Relaxed structures: I41/amd LuPO4(100) on R-3m RbYS2(0001)

2 cells of LuPO4(100) on 6 of RbYS2(0001), with [010] along [1-100]; the film is strained by +4.5% and +2.7% in the plane and −1.3% along its normal. The learned potential PET-MAD placed the film on the substrate, for up to three pairs of terminations. DFT then relaxed up to 6 Å on each side of the interface, with the rest of the substrate held and the rest of the film rigid, and the same atoms of each slab alone.

The interface (24 Lu, 96 O, 24 P, 18 Rb, 36 S and 18 Y atoms), relaxed in r2SCAN+rVV10:
216
Lattice="-6.0712 -3.5052 0 6.0712 -10.5157 0 0 0 57.6" pbc="T T F"
Rb 1.997 -10.531 6.952
Rb -0.026 -7.026 6.952
Rb -2.05 -3.521 6.952
S 0.003 -11.68 9.025
S 4.036 -11.689 9
S -2.02 -8.174 9.025
S 2.012 -8.184 9
S -4.044 -4.669 9.025
S -0.012 -4.678 9
Y 2.001 -12.864 10.501
Y -0.023 -9.359 10.501
Y 4.06 -9.341 10.458
Y -2.047 -5.854 10.501
Y 2.036 -5.836 10.458
Y 0.012 -2.33 10.458
S 2.035 -10.506 11.964
S 6.054 -10.523 11.964
S 0.011 -7.001 11.964
S 4.03 -7.017 11.964
S -2.012 -3.495 11.964
S 2.007 -3.512 11.964
Rb 0 -11.684 14.273
Rb -2.024 -8.179 14.273
Rb 2.024 -8.179 14.273
Rb -4.047 -4.674 14.273
Rb 0 -4.674 14.273
Rb -2.024 -1.168 14.273
S 0 -9.347 16.605
S 4.048 -9.347 16.605
S -2.024 -5.842 16.605
S 2.024 -5.842 16.605
S -4.048 -2.337 16.605
S 0 -2.337 16.605
Y 2.024 -10.516 18.081
Y 0 -7.011 18.081
Y 4.048 -7.011 18.081
Y -2.024 -3.505 18.081
Y 2.024 -3.505 18.081
Y 0 0 18.081
S 0 -11.684 19.558
S -2.024 -8.179 19.558
S 2.024 -8.179 19.558
S -4.047 -4.674 19.558
S 0 -4.674 19.558
S -2.024 -1.168 19.558
Rb 0 -9.347 21.89
Rb 4.048 -9.347 21.89
Rb -2.024 -5.842 21.89
Rb 2.024 -5.842 21.89
Rb -4.048 -2.337 21.89
Rb 0 -2.337 21.89
S 0.003 -14.014 24.218
S -2.023 -10.513 24.241
S 1.997 -10.521 24.233
S -4.041 -7.018 24.228
S -0.023 -7.034 24.243
S -2.035 -3.516 24.218
Y -0.03 -11.695 25.735
Y 4.056 -11.672 25.676
Y -2.054 -8.21 25.745
Y 2.029 -8.176 25.721
Y -4.077 -4.688 25.698
Y 0.015 -4.677 25.687
S -0.001 -9.362 27.239
S 4.044 -9.359 27.166
S 2.001 -5.852 27.188
S -2.046 -5.83 27.167
S -4.043 -2.352 27.162
S -0.011 -2.34 27.178
Rb -2.028 -3.502 29.146
Rb 2.117 -10.595 29.235
Rb -0.1 -6.961 29.237
O 0.885 -12.147 31.629
O 4.13 -10.859 31.63
O -2.149 -6.893 31.631
O 1.103 -5.597 31.634
P 1.393 -13.069 32.723
P 3.626 -9.94 32.728
O 2.084 -9.655 32.706
O -2.186 -9.281 32.731
O 4.168 -8.47 32.729
O -0.102 -8.095 32.709
P -1.644 -7.812 32.729
P 0.59 -4.679 32.729
O -0.952 -4.394 32.704
O -5.222 -4.023 32.724
O 1.132 -3.21 32.732
O -3.136 -2.841 32.704
Lu -0.103 -10.518 32.835
Lu 2.086 -7.231 32.84
Lu -3.137 -5.264 32.839
Lu -0.95 -1.97 32.842
O 0.918 -12.251 33.994
O 4.1 -10.76 33.997
O -2.121 -6.992 33.998
O 1.061 -5.501 33.998
O -0.401 -9.976 34.927
O 2.375 -7.782 34.927
O -3.438 -4.718 34.927
O -0.661 -2.524 34.928
Lu 0.614 -11.739 36.106
Lu 4.393 -11.278 36.109
O 2.318 -10.112 36.1
P -0.912 -9.089 36.105
O -2.445 -8.872 36.108
O 4.417 -8.886 36.11
P 2.883 -8.669 36.105
O -0.347 -7.646 36.102
Lu -2.423 -6.481 36.109
Lu 1.357 -6.02 36.108
O -0.718 -4.854 36.101
P -3.947 -3.831 36.105
O -5.481 -3.614 36.108
O 1.38 -3.628 36.11
P -0.153 -3.412 36.106
O -3.382 -2.388 36.102
O -0.402 -9.937 37.296
O 2.371 -7.822 37.295
O -3.437 -4.679 37.296
O -0.664 -2.564 37.295
O 0.852 -12.203 38.241
O 4.149 -10.814 38.241
O -2.184 -6.946 38.241
O 1.113 -5.557 38.241
P 1.374 -13.059 39.423
Lu -0.154 -10.426 39.423
P 3.627 -9.96 39.423
O 2.095 -9.746 39.424
O -2.217 -9.24 39.423
O 4.183 -8.521 39.422
O -0.129 -8.009 39.423
P -1.661 -7.801 39.423
Lu 2.117 -7.34 39.423
Lu -3.19 -5.168 39.423
P 0.592 -4.702 39.423
O -0.94 -4.488 39.424
O -5.253 -3.982 39.423
O 1.147 -3.263 39.422
O -3.165 -2.751 39.423
Lu -0.919 -2.082 39.423
O 0.854 -12.203 40.605
O 4.152 -10.813 40.605
O -2.182 -6.945 40.605
O 1.116 -5.555 40.605
O -0.404 -9.938 41.55
O -3.44 -4.68 41.55
O 2.37 -7.822 41.551
O -0.666 -2.564 41.551
Lu 0.599 -11.721 42.733
Lu 4.399 -11.302 42.733
O 2.336 -10.116 42.733
P -0.926 -9.083 42.732
O -2.458 -8.87 42.734
O 4.424 -8.886 42.732
P 2.892 -8.678 42.732
O -0.37 -7.645 42.732
Lu -2.436 -6.463 42.733
Lu 1.363 -6.044 42.733
O -0.699 -4.858 42.733
P -3.962 -3.825 42.732
O -5.494 -3.612 42.734
O 1.389 -3.628 42.732
P -0.143 -3.42 42.732
O -3.406 -2.387 42.732
O -0.402 -9.937 43.915
O 2.371 -7.822 43.914
O -3.437 -4.679 43.915
O -0.664 -2.564 43.914
O 0.852 -12.203 44.86
O 4.149 -10.814 44.859
O -2.184 -6.946 44.86
O 1.113 -5.557 44.859
P 1.357 -13.046 46.057
Lu -0.163 -10.393 46.069
P 3.643 -9.975 46.057
O 2.113 -9.761 46.054
O -2.246 -9.226 46.062
O 4.21 -8.536 46.062
O -0.148 -8 46.054
P -1.679 -7.788 46.057
Lu 2.137 -7.365 46.069
Lu -3.199 -5.135 46.069
P 0.608 -4.717 46.057
O -0.923 -4.503 46.054
O -5.282 -3.968 46.062
O 1.174 -3.278 46.062
O -3.184 -2.743 46.054
Lu -0.899 -2.107 46.069
O 0.853 -12.167 47.236
O 4.147 -10.852 47.237
O -2.182 -6.909 47.236
O 1.111 -5.595 47.237
O -0.461 -9.877 48.198
O 2.427 -7.89 48.198
O -3.496 -4.619 48.198
O -0.608 -2.633 48.198
Lu 0.546 -11.625 49.347
Lu 4.461 -11.4 49.347
Lu -2.489 -6.367 49.347
Lu 1.426 -6.142 49.347
O 2.366 -10.171 49.481
P -0.936 -9.067 49.475
O 4.441 -8.97 49.479
O -2.476 -8.796 49.476
P 2.901 -8.702 49.475
O -0.401 -7.597 49.48
O -0.67 -4.914 49.481
P -3.972 -3.809 49.475
O 1.406 -3.712 49.479
O -5.512 -3.538 49.476
P -0.135 -3.444 49.475
O -3.436 -2.339 49.48
O -0.414 -9.971 50.573
O 2.377 -7.796 50.572
O -3.449 -4.713 50.573
O -0.658 -2.538 50.572

The strained slab of I41/amd LuPO4(100) alone (24 Lu, 96 O and 24 P atoms), relaxed in r2SCAN+rVV10:
144
Lattice="-6.0712 -3.5052 0 6.0712 -10.5157 0 0 0 32" pbc="T T F"
O 0.844 -12.172 6.551
O 4.135 -10.863 6.551
O -2.192 -6.914 6.551
O 1.1 -5.605 6.551
P 1.37 -13.084 7.643
P 3.609 -9.95 7.643
O 2.066 -9.675 7.636
O -2.197 -9.302 7.634
O 4.14 -8.475 7.634
O -0.122 -8.102 7.636
P -1.666 -7.826 7.643
P 0.574 -4.693 7.643
O -0.97 -4.417 7.636
O -5.233 -4.044 7.634
O 1.105 -3.217 7.634
O -3.158 -2.845 7.636
Lu -0.104 -10.53 7.766
Lu 2.048 -7.247 7.766
Lu -3.14 -5.272 7.766
Lu -0.987 -1.989 7.766
O 0.895 -12.268 8.917
O 4.085 -10.767 8.917
O -2.141 -7.01 8.917
O 1.049 -5.509 8.917
O 2.359 -7.789 9.85
O -0.676 -2.531 9.85
O -0.414 -9.986 9.85
O -3.449 -4.728 9.85
Lu 0.602 -11.749 11.029
Lu 4.381 -11.283 11.029
O 2.305 -10.12 11.021
P -0.923 -9.098 11.027
O -2.457 -8.882 11.029
O 4.403 -8.894 11.029
P 2.87 -8.677 11.027
O -0.359 -7.655 11.021
Lu -2.434 -6.491 11.029
Lu 1.345 -6.026 11.029
O -0.731 -4.862 11.021
P -3.959 -3.84 11.027
O -5.493 -3.624 11.029
O 1.368 -3.636 11.029
P -0.166 -3.42 11.027
O -3.395 -2.397 11.021
O -0.413 -9.945 12.218
O 2.36 -7.83 12.218
O -3.449 -4.687 12.218
O -0.676 -2.572 12.218
O 0.841 -12.211 13.164
O 4.137 -10.822 13.163
O -2.195 -6.954 13.164
O 1.102 -5.565 13.163
P 1.363 -13.067 14.345
Lu -0.166 -10.434 14.346
P 3.616 -9.968 14.345
O 2.084 -9.754 14.347
O -2.229 -9.248 14.346
O 4.171 -8.529 14.345
O -0.14 -8.017 14.345
P -1.673 -7.809 14.345
Lu 2.106 -7.348 14.345
Lu -3.202 -5.176 14.346
P 0.58 -4.71 14.345
O -0.952 -4.496 14.347
O -5.264 -3.99 14.346
O 1.136 -3.271 14.345
O -3.176 -2.759 14.345
Lu -0.93 -2.09 14.345
O 0.842 -12.211 15.527
O 4.14 -10.821 15.528
O -2.194 -6.953 15.527
O 1.104 -5.563 15.528
O -0.416 -9.946 16.472
O 2.358 -7.83 16.473
O -3.452 -4.688 16.472
O -0.677 -2.572 16.473
Lu 0.588 -11.729 17.655
Lu 4.388 -11.31 17.655
O 2.325 -10.124 17.655
P -0.938 -9.091 17.655
O -2.47 -8.878 17.656
O 4.413 -8.894 17.654
P 2.881 -8.686 17.654
O -0.382 -7.653 17.654
Lu -2.448 -6.471 17.655
Lu 1.352 -6.052 17.655
O -0.711 -4.866 17.655
P -3.973 -3.833 17.655
O -5.505 -3.62 17.656
O 1.377 -3.636 17.654
P -0.155 -3.428 17.654
O -3.418 -2.395 17.654
O -0.413 -9.945 18.837
O 2.36 -7.83 18.836
O -3.449 -4.687 18.837
O -0.676 -2.572 18.836
O 0.841 -12.211 19.782
O 4.137 -10.822 19.782
O -2.195 -6.954 19.782
O 1.102 -5.565 19.782
P 1.345 -13.053 20.979
Lu -0.174 -10.401 20.991
P 3.632 -9.982 20.979
O 2.101 -9.769 20.976
O -2.258 -9.234 20.984
O 4.198 -8.544 20.984
O -0.159 -8.008 20.976
P -1.69 -7.796 20.979
Lu 2.125 -7.373 20.991
Lu -3.21 -5.143 20.991
P 0.596 -4.725 20.979
O -0.935 -4.511 20.976
O -5.293 -3.976 20.984
O 1.162 -3.286 20.984
O -3.195 -2.751 20.976
Lu -0.911 -2.115 20.991
O 0.842 -12.175 22.159
O 4.135 -10.86 22.16
O -2.194 -6.917 22.159
O 1.1 -5.603 22.16
O -0.472 -9.885 23.121
O 2.416 -7.899 23.121
O -3.508 -4.627 23.121
O -0.62 -2.641 23.121
Lu 0.535 -11.633 24.27
Lu 4.45 -11.408 24.269
Lu -2.501 -6.375 24.27
Lu 1.414 -6.15 24.269
O 2.354 -10.18 24.404
P -0.948 -9.075 24.397
O 4.43 -8.978 24.401
O -2.488 -8.804 24.398
P 2.889 -8.71 24.397
O -0.412 -7.605 24.402
O -0.681 -4.922 24.404
P -3.983 -3.817 24.397
O 1.394 -3.72 24.401
O -5.523 -3.546 24.398
P -0.146 -3.452 24.397
O -3.448 -2.347 24.402
O -0.425 -9.979 25.496
O 2.366 -7.804 25.494
O -3.461 -4.721 25.496
O -0.67 -2.546 25.494
